Relaxed structures from a DFT study of Si on Hf's site in a stack of monoclinic HfO2(010) between TiN(001) electrodes with 3.7 more O per nm²

They can include metastable forms and reference structures, such as a clean host or a free molecule. Learned potentials proposed many of the starting structures, and made any amorphous part.

A periodic cell (Hf55N60O120SiTi60), relaxed in r2SCAN:
296
Lattice="10.59 0 0 3.6134 10.0883 0 -0.6001 1.0899 30.2853" pbc="T T T"
N 8.711 0.358 0.036
Ti 4.908 3.27 0.003
N 4.627 1.214 0.102
N 11.099 2.066 0.104
N 6.986 2.893 0.101
N 2.895 3.751 0.057
N 9.345 4.545 0.111
N 11.751 6.221 0.079
N 7.616 7.094 0.1
N 3.485 7.972 0.072
N 9.976 8.751 0.139
N 5.876 9.664 0.093
N 5.265 5.444 0.155
N 6.676 0.792 2.125
N 2.561 1.642 2.119
N 9.042 2.469 2.123
N 4.929 3.311 2.12
N 11.413 4.152 2.114
N 7.297 4.995 2.149
N 3.193 5.848 2.112
N 9.664 6.657 2.122
N 5.556 7.543 2.112
N 12.025 8.35 2.111
N 7.923 9.199 2.148
N 3.802 10.051 2.104
Ti 8.729 0.368 2.157
Ti 4.626 1.2 2.181
Ti 11.093 2.062 2.159
Ti 6.982 2.902 2.185
Ti 2.873 3.743 2.17
Ti 9.354 4.556 2.18
Ti 5.254 5.431 2.195
Ti 11.726 6.239 2.183
Ti 7.607 7.099 2.197
Ti 3.494 7.962 2.182
Ti 9.969 8.766 2.192
Ti 5.863 9.64 2.18
Ti 4.923 3.308 4.239
Ti 12.02 8.366 4.242
N 8.725 0.37 4.273
Ti 6.675 0.786 4.27
N 4.614 1.21 4.275
Ti 2.549 1.64 4.291
N 11.091 2.057 4.279
Ti 9.04 2.463 4.285
N 6.981 2.89 4.281
N 2.87 3.739 4.263
Ti 11.41 4.148 4.277
N 9.35 4.569 4.27
Ti 7.293 4.984 4.301
N 5.237 5.42 4.27
Ti 3.186 5.842 4.253
N 11.715 6.257 4.264
Ti 9.654 6.67 4.27
N 7.6 7.097 4.27
Ti 5.545 7.531 4.253
N 3.49 7.949 4.268
N 9.969 8.773 4.281
Ti 7.917 9.203 4.296
N 5.855 9.626 4.271
Ti 3.796 10.058 4.259
Ti 5.232 5.411 6.339
Ti 11.716 6.272 6.338
Ti 3.479 7.962 6.345
Ti 8.728 0.349 6.389
N 6.665 0.778 6.429
Ti 4.598 1.217 6.372
N 2.548 1.634 6.425
Ti 11.084 2.068 6.398
N 9.029 2.469 6.434
Ti 6.966 2.868 6.374
N 4.923 3.306 6.395
Ti 2.878 3.739 6.353
N 11.406 4.165 6.419
Ti 9.347 4.569 6.36
N 7.285 4.98 6.424
N 3.177 5.85 6.378
N 9.647 6.674 6.412
Ti 7.576 7.1 6.35
N 5.534 7.522 6.417
N 12.017 8.359 6.41
Ti 9.969 8.769 6.37
N 7.908 9.199 6.433
Ti 5.848 9.615 6.36
N 3.797 10.054 6.424
N 8.711 0.346 8.41
N 2.887 3.741 8.395
N 9.36 4.567 8.442
N 5.243 5.411 8.416
N 11.685 6.295 8.434
N 7.561 7.086 8.419
N 3.473 7.979 8.432
N 4.601 1.197 8.453
Ti 2.555 1.62 8.529
N 6.965 2.842 8.496
Ti 7.247 4.98 8.538
Ti 9.611 6.641 8.536
N 9.955 8.753 8.496
N 5.844 9.618 8.454
Ti 6.677 0.763 8.594
N 0.492 2.119 8.599
Ti 9.03 2.512 8.567
Ti 11.43 4.266 8.592
Ti 3.227 5.873 8.576
Ti 5.567 7.533 8.639
Ti 7.897 9.205 8.571
Ti 4.876 3.306 8.679
Ti 11.988 8.327 8.719
Ti 3.778 9.979 8.663
O 3.208 5.956 10.329
O 4.966 3.188 10.467
O 11.65 4.231 10.515
O 7.335 4.635 10.453
O 9.333 6.662 10.472
O 5.602 7.583 10.515
O 8.087 9.286 10.54
O 3.587 10.273 10.485
O 6.895 0.729 10.589
O 2.419 1.594 10.566
O 8.995 2.336 10.579
O 11.767 8.526 10.598
Hf 0.517 2.319 10.98
Hf 6.711 2.726 11.288
Hf 9.806 8.427 11.393
Hf 12.46 10.363 11.678
Hf 3.678 0.631 11.843
Hf 8.206 5.632 11.932
Hf 2.529 5.239 11.985
Si 5.432 7.587 12.079
O 5.257 1.614 12.516
O 10.426 1.535 12.672
O 4.3 6.596 12.678
O 6.782 6.846 12.825
O 5.657 9.061 12.785
O 6.641 4.176 12.928
O 9.543 6.873 12.889
O 10.979 9.24 12.936
O 7.781 1.697 13.006
O 9.179 4.302 13.024
O 1.224 3.976 13.052
O 3.807 4.145 13.094
O 2.938 9.222 13.053
O 8.357 9.281 13.054
O 12.228 6.561 13.177
O 2.57 1.396 13.356
Hf 5.276 5.303 14.033
Hf 10.637 5.456 14.033
Hf 4.415 10.455 13.98
Hf 9.792 10.558 14.005
Hf 7.987 3.241 14.434
Hf 12.398 8.242 14.435
Hf 2.592 3.141 14.482
Hf 7.176 8.3 14.493
O 6.27 2.164 15.132
O 5.495 7.111 15.091
O 0.924 2.043 15.204
O 10.789 7.125 15.266
O 4.099 4.524 15.549
O 9.389 4.548 15.535
O 6.743 4.6 15.533
O 3.27 9.571 15.542
O 5.928 9.568 15.523
O 8.568 9.62 15.536
O 11.197 9.642 15.533
O 1.426 4.546 15.603
O 2.822 7.096 15.818
O 8.093 7.123 15.817
O 3.599 2.082 15.932
O 8.882 2.081 15.86
Hf 5.301 3.146 16.628
Hf 10.588 3.153 16.615
Hf 4.491 8.161 16.559
Hf 9.784 8.216 16.608
Hf 2.698 5.432 17.047
Hf 8.002 5.434 17.048
Hf 12.463 10.472 17.044
Hf 7.158 10.474 17.06
O 5.262 1.435 17.743
O 4.42 6.48 17.724
O -0.06 1.448 17.758
O 9.681 6.504 17.755
O 1.257 4.033 18.107
O 6.564 4.044 18.077
O 3.082 9.062 18.148
O 5.723 9.08 18.058
O 11.03 9.088 18.075
O 3.908 4.034 18.161
O 9.195 4.042 18.157
O 8.373 9.074 18.156
O 2.604 1.436 18.516
O 7.898 1.448 18.501
O 1.753 6.494 18.485
O 7.045 6.498 18.479
Hf 5.336 5.417 19.199
Hf 10.626 5.423 19.202
Hf 4.495 10.451 19.191
Hf 9.803 10.462 19.209
Hf 2.623 3.161 19.634
Hf 7.928 3.163 19.638
Hf 7.09 8.209 19.622
Hf 12.391 8.207 19.629
O 0.917 2.082 20.336
O 6.209 2.096 20.331
O 5.375 7.132 20.321
O 10.672 7.139 20.327
O 4.054 4.55 20.668
O 9.354 4.549 20.677
O 3.221 9.589 20.666
O 5.863 9.58 20.73
O 8.512 9.598 20.666
O 11.162 9.59 20.739
O 1.4 4.538 20.755
O 6.701 4.546 20.751
O 3.554 2.096 21.09
O 8.874 2.094 21.073
O 2.731 7.122 21.067
O 8.025 7.132 21.066
Hf 10.564 3.148 21.787
Hf 5.253 3.164 21.788
Hf 4.42 8.19 21.771
Hf 9.72 8.197 21.783
Hf 2.655 5.412 22.228
Hf 7.959 5.447 22.23
Hf 7.106 10.464 22.217
Hf 12.416 10.482 22.226
O -0.092 1.461 22.975
O 5.168 1.485 22.961
O 4.342 6.494 22.958
O 9.642 6.512 22.967
O 1.229 4.002 23.294
O 3.859 4.012 23.296
O 6.51 4.04 23.301
O 9.185 4.062 23.325
O 3.022 9.076 23.287
O 5.668 9.055 23.252
O 8.32 9.083 23.261
O 10.985 9.076 23.264
O 7.825 1.509 23.59
O 1.648 6.496 23.591
O 6.976 6.501 23.636
O 2.524 1.405 23.684
Hf 9.793 10.469 24.325
Hf 5.3 5.418 24.373
Hf 10.615 5.401 24.39
Hf 4.445 10.384 24.382
Hf 2.626 3.097 24.811
Hf 7.938 3.211 24.802
Hf 7.114 8.226 24.817
Hf 12.388 8.173 24.805
O 5.493 7.013 25.633
O 10.777 7.108 25.639
O 6.405 1.959 25.677
O 8.594 9.53 25.729
O 1.055 1.815 25.823
O 4.003 4.462 25.765
O 3.264 9.316 25.797
O 11.215 9.69 25.841
O 1.355 4.34 25.895
O 9.366 4.571 25.866
O 5.83 9.515 25.858
O 9.035 2.089 26.045
O 6.695 4.459 26.044
O 2.784 6.789 25.99
O 8.217 7.077 26.026
O 3.651 2.027 26.3
Hf 9.786 8.362 26.831
Hf 5.222 3.146 26.947
Hf 4.26 7.967 26.861
Hf 10.492 3.142 27.201
Hf 7.955 1.056 27.429
Hf 2.523 5.249 27.402
Hf 8.129 5.588 27.372
Hf 5.923 10.878 27.399
O 9.886 1.268 28.248
O 11.159 5.05 28.216
O 6.314 2.012 28.276
O 1.709 2.607 28.259
O 8.685 3.745 28.264
O 4.138 4.285 28.309
O 5.011 9.101 28.336
O 11.074 9.359 28.297
O 6.508 6.031 28.363
O 3.043 6.97 28.367
O 9.099 7.251 28.364
O 7.509 10.331 28.384
Ti 10.915 5.258 30.135
Ti 1.939 2.672 30.246
Ti 8.465 3.636 30.241
Ti 6.595 6.105 30.182
Ti 4.993 8.703 30.244
Ti 11.375 9.372 30.25
Ti 7.428 10.275 30.192
Ti 3.123 11.123 30.182
Ti 6.112 1.92 30.28
Ti 2.655 7.002 30.265
Ti 9.035 7.674 30.264

A periodic cell (Hf55N60O120SiTi60), relaxed in r2SCAN:
296
Lattice="10.59 0 0 3.6134 10.0883 0 -0.6001 1.0899 30.2853" pbc="T T T"
N 8.732 0.327 0.047
Ti 4.928 3.242 0.004
N 4.653 1.179 0.104
N 11.116 2.032 0.102
N 7 2.862 0.11
N 2.911 3.725 0.072
N 9.369 4.517 0.121
N 11.773 6.19 0.081
N 7.639 7.061 0.1
N 3.502 7.947 0.068
N 9.993 8.725 0.141
N 5.89 9.634 0.1
N 5.284 5.404 0.16
N 6.7 0.756 2.134
N 2.584 1.605 2.123
N 9.062 2.433 2.13
N 4.95 3.274 2.127
N 11.434 4.116 2.122
N 3.214 5.815 2.115
N 9.686 6.624 2.131
N 5.578 7.505 2.109
N 12.045 8.315 2.117
N 3.823 10.015 2.118
Ti 8.752 0.328 2.165
Ti 4.647 1.159 2.187
Ti 11.115 2.021 2.165
Ti 7.006 2.865 2.194
Ti 2.891 3.711 2.179
Ti 9.375 4.523 2.19
N 7.319 4.958 2.159
Ti 5.278 5.394 2.2
Ti 11.746 6.205 2.187
Ti 7.629 7.064 2.197
Ti 3.513 7.931 2.179
Ti 9.992 8.732 2.195
N 7.945 9.163 2.153
Ti 5.885 9.601 2.18
Ti 5.572 7.489 4.227
Ti 12.042 8.324 4.248
N 8.751 0.328 4.285
Ti 6.7 0.742 4.295
N 4.639 1.169 4.282
Ti 2.577 1.595 4.273
N 11.116 2.012 4.276
Ti 9.067 2.42 4.272
N 7.009 2.847 4.293
Ti 4.95 3.266 4.251
N 2.895 3.696 4.263
Ti 11.431 4.108 4.293
N 9.373 4.526 4.283
Ti 7.317 4.943 4.32
N 5.262 5.377 4.279
Ti 3.209 5.8 4.259
N 11.737 6.215 4.27
Ti 9.674 6.63 4.273
N 7.623 7.054 4.285
N 3.514 7.904 4.265
N 9.994 8.732 4.292
Ti 7.943 9.16 4.311
N 5.882 9.58 4.274
Ti 3.824 10.009 4.303
Ti 2.903 3.692 6.34
Ti 3.522 7.896 6.349
Ti 8.757 0.303 6.409
N 6.698 0.733 6.448
Ti 4.634 1.175 6.38
N 2.577 1.58 6.425
Ti 0.523 2.017 6.39
Ti 7.005 2.823 6.393
N 4.95 3.262 6.403
N 11.431 4.12 6.425
Ti 9.372 4.512 6.377
N 7.313 4.931 6.445
Ti 5.268 5.376 6.351
N 3.2 5.798 6.377
Ti 11.727 6.234 6.35
N 9.663 6.625 6.432
Ti 7.587 7.049 6.381
N 5.564 7.471 6.393
N 12.042 8.314 6.421
Ti 9.996 8.721 6.389
N 7.937 9.151 6.439
Ti 5.879 9.544 6.372
N 3.829 9.989 6.446
N 9.067 2.413 6.454
N 2.898 3.69 8.399
N 5.264 5.365 8.442
N 11.69 6.248 8.434
N 3.511 7.901 8.389
N 4.623 1.163 8.45
Ti 2.538 1.578 8.541
N 0.549 2.022 8.484
N 7.008 2.796 8.493
N 9.394 4.499 8.48
Ti 3.251 5.825 8.537
N 7.562 7.048 8.45
N 9.984 8.71 8.498
N 5.882 9.559 8.471
N 12.388 10.374 8.499
Ti 6.734 0.77 8.586
Ti 9.165 2.426 8.639
Ti 11.462 4.194 8.58
Ti 7.272 4.881 8.563
Ti 9.626 6.581 8.572
Ti 7.926 9.181 8.552
Ti 3.829 9.864 8.579
Ti 4.862 3.255 8.657
Ti 11.978 8.275 8.729
Ti 5.597 7.478 8.826
O 3.191 6.052 10.289
O 4.844 3.171 10.46
O 11.724 4.271 10.535
O 7.341 4.511 10.498
O 9.274 6.657 10.481
O 8.132 9.313 10.534
O 6.989 0.82 10.613
O 2.322 1.521 10.564
O 9.443 2.138 10.594
O 5.449 7.715 10.6
O 11.722 8.476 10.621
O 3.694 9.527 10.717
Hf 6.502 2.731 11.397
Hf 9.797 8.395 11.426
Hf 0.753 2.524 11.465
Hf 12.484 10.372 11.592
Hf 3.563 0.499 11.848
Si 4.427 8.338 11.81
Hf 2.515 5.373 11.941
Hf 8.107 5.647 11.965
O 5.108 1.577 12.558
O 4.203 6.79 12.555
O 5.622 9.218 12.716
O 10.283 1.398 12.798
O 6.533 4.165 12.943
O 9.563 6.87 12.86
O 11.054 9.298 12.939
O 7.691 1.752 13
O 1.153 3.983 13.005
O 3.754 4.278 13.047
O 9.126 4.318 13.026
O 3.139 8.976 12.979
O 6.886 6.687 13.146
O 8.355 9.239 13.059
O 2.364 1.632 13.157
O 12.18 6.583 13.215
Hf 5.238 5.54 13.886
Hf 10.571 5.503 14.039
Hf 9.773 10.575 14.011
Hf 4.454 10.495 14.082
Hf 7.915 3.282 14.439
Hf 12.362 8.262 14.446
Hf 2.61 3.252 14.483
Hf 7.122 8.242 14.463
O 6.253 2.168 15.15
O 5.383 7.204 15.118
O 0.963 2.102 15.239
O 10.74 7.177 15.251
O 4.07 4.611 15.508
O 6.704 4.638 15.544
O 9.357 4.598 15.539
O 3.203 9.627 15.51
O 5.904 9.634 15.496
O 8.544 9.651 15.53
O 11.166 9.67 15.538
O 1.403 4.608 15.564
O 3.609 2.118 15.842
O 8.866 2.128 15.847
O 2.751 7.165 15.859
O 8.041 7.174 15.867
Hf 5.279 3.237 16.579
Hf 10.558 3.2 16.613
Hf 4.434 8.225 16.593
Hf 9.741 8.264 16.617
Hf 2.676 5.475 17.038
Hf 7.966 5.465 17.048
Hf 7.152 10.526 17.027
Hf 12.417 10.529 17.042
O 5.226 1.505 17.728
O 4.388 6.532 17.73
O 10.495 1.492 17.75
O 9.658 6.542 17.756
O 5.7 9.13 18.046
O 1.236 4.08 18.084
O 3.884 4.079 18.14
O 6.537 4.085 18.078
O 3.045 9.117 18.137
O 10.994 9.137 18.078
O 9.174 4.078 18.159
O 8.341 9.131 18.15
O 2.572 1.49 18.477
O 7.862 1.499 18.493
O 7.02 6.536 18.487
O 12.321 6.534 18.489
Hf 5.314 5.457 19.195
Hf 10.604 5.464 19.196
Hf 4.475 10.499 19.181
Hf 9.764 10.52 19.194
Hf 2.608 3.198 19.62
Hf 7.904 3.208 19.639
Hf 7.067 8.249 19.618
Hf 12.362 8.247 19.628
O 0.902 2.122 20.323
O 6.189 2.137 20.333
O 5.351 7.174 20.316
O 10.65 7.176 20.324
O 1.383 4.572 20.744
O 4.036 4.582 20.659
O 9.336 4.586 20.676
O 3.201 9.624 20.655
O 5.84 9.623 20.718
O 8.49 9.634 20.659
O 11.136 9.631 20.735
O 6.679 4.587 20.751
O 3.536 2.128 21.077
O 8.858 2.128 21.064
O 2.706 7.16 21.067
O 8.001 7.171 21.066
Hf 5.235 3.198 21.787
Hf 10.548 3.181 21.78
Hf 4.398 8.225 21.766
Hf 9.699 8.233 21.778
Hf 2.639 5.443 22.22
Hf 7.945 5.479 22.227
Hf 7.089 10.494 22.208
Hf 12.399 10.513 22.216
O -0.105 1.49 22.965
O 5.149 1.515 22.958
O 4.33 6.521 22.95
O 9.628 6.542 22.964
O 5.652 9.082 23.242
O 1.217 4.028 23.285
O 3.844 4.044 23.296
O 6.499 4.065 23.299
O 9.172 4.09 23.32
O 3.003 9.106 23.281
O 8.302 9.113 23.256
O 10.968 9.101 23.259
O 7.809 1.533 23.583
O 1.636 6.521 23.589
O 6.962 6.526 23.636
O 2.507 1.432 23.674
Hf 9.775 10.49 24.32
Hf 5.287 5.442 24.368
Hf 10.604 5.424 24.383
Hf 4.43 10.409 24.375
Hf 2.622 3.114 24.808
Hf 7.934 3.226 24.8
Hf 7.104 8.245 24.816
Hf 12.373 8.197 24.802
O 5.48 7.03 25.636
O 10.76 7.128 25.635
O 6.401 1.973 25.672
O 8.582 9.544 25.724
O 1.055 1.83 25.82
O 4.003 4.48 25.771
O 3.249 9.34 25.792
O 5.815 9.531 25.844
O 11.198 9.706 25.837
O 1.354 4.354 25.889
O 9.369 4.58 25.863
O 9.032 2.098 26.041
O 6.696 4.47 26.04
O 2.767 6.813 25.991
O 8.196 7.095 26.038
O 3.657 2.041 26.293
Hf 9.77 8.373 26.835
Hf 5.23 3.157 26.946
Hf 4.249 7.992 26.858
Hf 10.503 3.139 27.2
Hf 7.957 1.052 27.421
Hf 2.538 5.257 27.39
Hf 8.143 5.583 27.369
Hf 5.945 10.877 27.395
O 9.889 1.249 28.241
O 11.185 5.034 28.22
O 6.323 2.008 28.274
O 1.709 2.578 28.264
O 8.704 3.739 28.267
O 4.136 4.271 28.315
O 5.03 9.097 28.332
O 11.081 9.351 28.294
O 6.523 5.992 28.373
O 3.068 6.961 28.37
O 9.119 7.229 28.364
O 7.529 10.309 28.377
Ti 10.935 5.233 30.133
Ti 6.612 6.071 30.186
Ti 7.453 10.243 30.186
Ti 3.141 11.091 30.152
Ti 6.124 1.898 30.278
Ti 1.951 2.641 30.267
Ti 8.493 3.605 30.258
Ti 2.674 6.966 30.269
Ti 9.053 7.637 30.275
Ti 5.012 8.678 30.26
Ti 11.396 9.346 30.251

A periodic cell (Hf55N60O120SiTi60), relaxed in r2SCAN:
296
Lattice="10.59 0 0 3.6134 10.0883 0 -0.6001 1.0899 30.2853" pbc="T T T"
Ti 6.691 0.848 0.001
Ti 4.886 3.283 0.01
N 8.69 0.376 0.054
N 4.606 1.229 0.112
N 11.077 2.081 0.109
N 6.962 2.91 0.108
N 2.873 3.767 0.064
N 9.321 4.563 0.12
N 11.73 6.236 0.084
N 7.595 7.109 0.106
N 3.46 7.989 0.074
N 9.953 8.77 0.147
N 5.849 9.68 0.102
N 5.242 5.457 0.161
N 6.65 0.812 2.136
N 2.536 1.661 2.129
N 9.016 2.488 2.133
N 4.903 3.329 2.13
N 11.387 4.169 2.122
N 3.167 5.866 2.117
N 9.638 6.676 2.129
N 5.53 7.56 2.117
N 11.999 8.368 2.119
N 3.776 10.07 2.115
Ti 8.705 0.386 2.168
Ti 4.599 1.218 2.19
Ti 11.069 2.081 2.167
Ti 6.957 2.921 2.195
Ti 2.846 3.762 2.179
Ti 9.327 4.576 2.188
N 7.27 5.014 2.159
Ti 5.229 5.449 2.201
Ti 11.699 6.256 2.189
Ti 7.581 7.115 2.203
Ti 3.466 7.981 2.187
Ti 9.944 8.785 2.2
N 7.897 9.217 2.157
Ti 5.835 9.659 2.189
Ti 5.513 7.551 4.242
N 8.696 0.393 4.28
Ti 6.643 0.808 4.289
N 4.585 1.232 4.287
Ti 2.524 1.663 4.298
N 11.062 2.079 4.287
Ti 9.01 2.489 4.294
N 6.951 2.913 4.296
Ti 4.896 3.331 4.251
N 2.841 3.76 4.274
Ti 11.381 4.169 4.287
N 9.319 4.591 4.283
Ti 7.26 5.008 4.316
N 5.207 5.442 4.286
Ti 3.157 5.86 4.264
N 11.685 6.276 4.27
Ti 9.62 6.689 4.281
N 7.567 7.118 4.287
N 3.46 7.969 4.272
Ti 11.989 8.384 4.252
N 9.939 8.794 4.288
Ti 7.887 9.222 4.307
N 5.826 9.646 4.281
Ti 3.769 10.08 4.279
Ti 11.683 6.286 6.344
Ti 8.695 0.38 6.391
N 6.632 0.803 6.439
Ti 4.566 1.241 6.388
N 2.518 1.656 6.442
Ti 11.058 2.1 6.405
N 8.998 2.495 6.449
Ti 6.931 2.902 6.395
N 4.892 3.332 6.412
Ti 2.853 3.76 6.364
N 11.374 4.186 6.428
Ti 9.309 4.592 6.376
N 7.247 5.009 6.449
Ti 5.198 5.45 6.362
N 3.143 5.871 6.391
N 9.607 6.694 6.423
Ti 7.519 7.125 6.375
N 5.496 7.549 6.419
Ti 3.46 7.978 6.35
N 11.984 8.381 6.415
Ti 9.931 8.784 6.377
N 7.873 9.219 6.442
Ti 5.819 9.627 6.37
N 3.767 10.08 6.429
N 8.684 0.375 8.422
N 2.856 3.764 8.415
N 11.643 6.311 8.433
N 3.431 8.007 8.417
N 4.572 1.221 8.471
N 6.933 2.865 8.525
N 9.325 4.587 8.458
N 5.197 5.456 8.453
Ti 9.59 6.657 8.543
N 7.483 7.127 8.461
N 9.924 8.771 8.484
N 5.814 9.643 8.463
Ti 6.644 0.782 8.569
Ti 2.53 1.642 8.554
N 11.059 2.144 8.604
Ti 9.006 2.544 8.578
Ti 11.395 4.264 8.611
Ti 7.194 5.033 8.585
Ti 3.18 5.892 8.582
Ti 7.86 9.205 8.575
Ti 3.741 10.039 8.62
Ti 4.843 3.325 8.701
Ti 11.962 8.344 8.669
Ti 5.471 7.61 8.792
O 3.123 6.035 10.341
O 9.269 6.688 10.448
O 4.919 3.229 10.49
O 11.635 4.227 10.524
O 7.287 4.666 10.477
O 8.094 9.263 10.53
O 3.593 10.326 10.473
O 6.911 0.728 10.584
O 2.403 1.585 10.619
O 9.002 2.34 10.612
O 5.184 7.882 10.609
O 11.761 8.533 10.564
Hf 0.518 2.333 11.089
Hf 6.672 2.731 11.29
Hf 9.829 8.388 11.395
Hf 12.419 10.379 11.546
Hf 3.673 0.544 11.85
Hf 2.595 5.127 11.957
Hf 8.226 5.609 11.976
Si 4.585 8.042 12.098
O 5.26 1.538 12.489
O 10.39 1.371 12.727
O 4.359 6.535 12.668
O 3.226 8.829 12.715
O 9.728 6.787 12.802
O 6.673 4.064 12.92
O 5.714 9.034 12.859
O 11.142 9.215 12.933
O 7.786 1.656 12.981
O 1.27 3.827 12.994
O 9.233 4.237 13.011
O 8.456 9.184 13.03
O 3.889 4.101 13.096
O 12.332 6.426 13.2
O 7.009 6.602 13.175
O 2.649 1.375 13.399
Hf 5.391 5.345 13.979
Hf 10.694 5.376 14.004
Hf 9.849 10.515 13.989
Hf 4.538 10.489 14.052
Hf 8.021 3.195 14.415
Hf 12.427 8.147 14.387
Hf 2.699 3.144 14.496
Hf 7.183 8.207 14.46
O 6.314 2.105 15.128
O 5.488 7.096 15.14
O 1.009 2.031 15.234
O 10.833 7.097 15.205
O 3.261 9.518 15.383
O 4.159 4.521 15.546
O 6.802 4.547 15.534
O 9.439 4.519 15.52
O 8.601 9.593 15.514
O 11.233 9.582 15.518
O 1.48 4.525 15.57
O 5.943 9.547 15.55
O 8.936 2.046 15.835
O 2.825 7.084 15.837
O 3.657 2.062 15.932
O 8.128 7.109 15.853
Hf 5.355 3.134 16.609
Hf 10.626 3.14 16.616
Hf 4.504 8.152 16.563
Hf 9.817 8.191 16.581
Hf 2.749 5.405 17.037
Hf 8.043 5.413 17.039
Hf 7.206 10.44 17.045
Hf 12.475 10.452 17.023
O -0.025 1.412 17.724
O 5.304 1.416 17.736
O 4.454 6.469 17.726
O 9.744 6.47 17.728
O 1.301 4.014 18.087
O 6.603 4.024 18.077
O 9.239 4.012 18.149
O 8.411 9.048 18.147
O 3.102 9.05 18.099
O 5.753 9.053 18.068
O 11.055 9.068 18.064
O 3.953 4.013 18.158
O 2.641 1.413 18.504
O 7.934 1.427 18.483
O 1.799 6.466 18.488
O 7.092 6.47 18.487
Hf 5.372 5.399 19.194
Hf 10.666 5.405 19.194
Hf 4.53 10.437 19.175
Hf 9.83 10.442 19.198
Hf 2.661 3.139 19.622
Hf 7.957 3.147 19.629
Hf 7.118 8.192 19.614
Hf 12.418 8.188 19.611
O 0.943 2.068 20.317
O 6.242 2.076 20.327
O 5.405 7.114 20.32
O 10.699 7.125 20.313
O 3.246 9.568 20.638
O 1.432 4.517 20.744
O 4.085 4.533 20.663
O 9.383 4.534 20.668
O 5.888 9.565 20.728
O 8.537 9.583 20.658
O 11.19 9.571 20.732
O 6.731 4.525 20.75
O 3.582 2.078 21.084
O 8.903 2.076 21.063
O 2.754 7.109 21.061
O 8.052 7.119 21.065
Hf 5.281 3.147 21.782
Hf 10.591 3.133 21.774
Hf 4.443 8.177 21.76
Hf 9.746 8.182 21.773
Hf 2.679 5.399 22.22
Hf 7.982 5.436 22.226
Hf 7.129 10.449 22.214
Hf 12.436 10.47 22.218
O -0.067 1.445 22.962
O 5.19 1.472 22.961
O 4.363 6.483 22.95
O 9.666 6.499 22.96
O 5.689 9.041 23.249
O 1.246 3.989 23.287
O 3.878 3.999 23.291
O 6.527 4.027 23.301
O 9.205 4.047 23.319
O 3.041 9.065 23.275
O 8.343 9.07 23.258
O 11.004 9.065 23.259
O 7.846 1.496 23.589
O 1.67 6.48 23.588
O 6.996 6.487 23.633
O 2.545 1.392 23.681
Hf 9.812 10.454 24.323
Hf 5.314 5.408 24.368
Hf 10.631 5.388 24.386
Hf 4.464 10.372 24.375
Hf 2.635 3.089 24.804
Hf 7.951 3.205 24.797
Hf 7.128 8.217 24.812
Hf 12.406 8.161 24.797
O 5.507 7.005 25.628
O 10.795 7.095 25.635
O 6.426 1.942 25.694
O 8.61 9.52 25.73
O 1.06 1.807 25.816
O 4.009 4.456 25.758
O 3.282 9.303 25.787
O 11.231 9.675 25.838
O 1.359 4.332 25.893
O 9.367 4.568 25.861
O 5.845 9.505 25.859
O 9.042 2.087 26.045
O 6.697 4.451 26.042
O 2.801 6.782 25.989
O 8.233 7.067 26.018
O 3.655 2.023 26.299
Hf 9.798 8.345 26.829
Hf 5.217 3.145 26.947
Hf 4.276 7.961 26.863
Hf 10.483 3.145 27.203
Hf 7.931 1.057 27.412
Hf 2.519 5.252 27.399
Hf 8.112 5.587 27.369
Hf 5.913 10.879 27.395
O 11.156 5.058 28.216
O 9.857 1.278 28.255
O 6.306 2.024 28.285
O 1.692 2.605 28.261
O 8.68 3.764 28.269
O 4.128 4.286 28.309
O 4.995 9.117 28.336
O 11.051 9.371 28.301
O 6.49 6.048 28.359
O 3.03 6.977 28.368
O 9.084 7.255 28.366
O 7.495 10.349 28.395
Ti 10.897 5.274 30.131
Ti 6.57 6.121 30.18
Ti 7.408 10.293 30.2
Ti 3.098 11.139 30.177
Ti 1.913 2.683 30.256
Ti 8.445 3.652 30.253
Ti 2.633 7.018 30.26
Ti 9.009 7.687 30.266
Ti 4.968 8.724 30.26
Ti 11.352 9.39 30.258
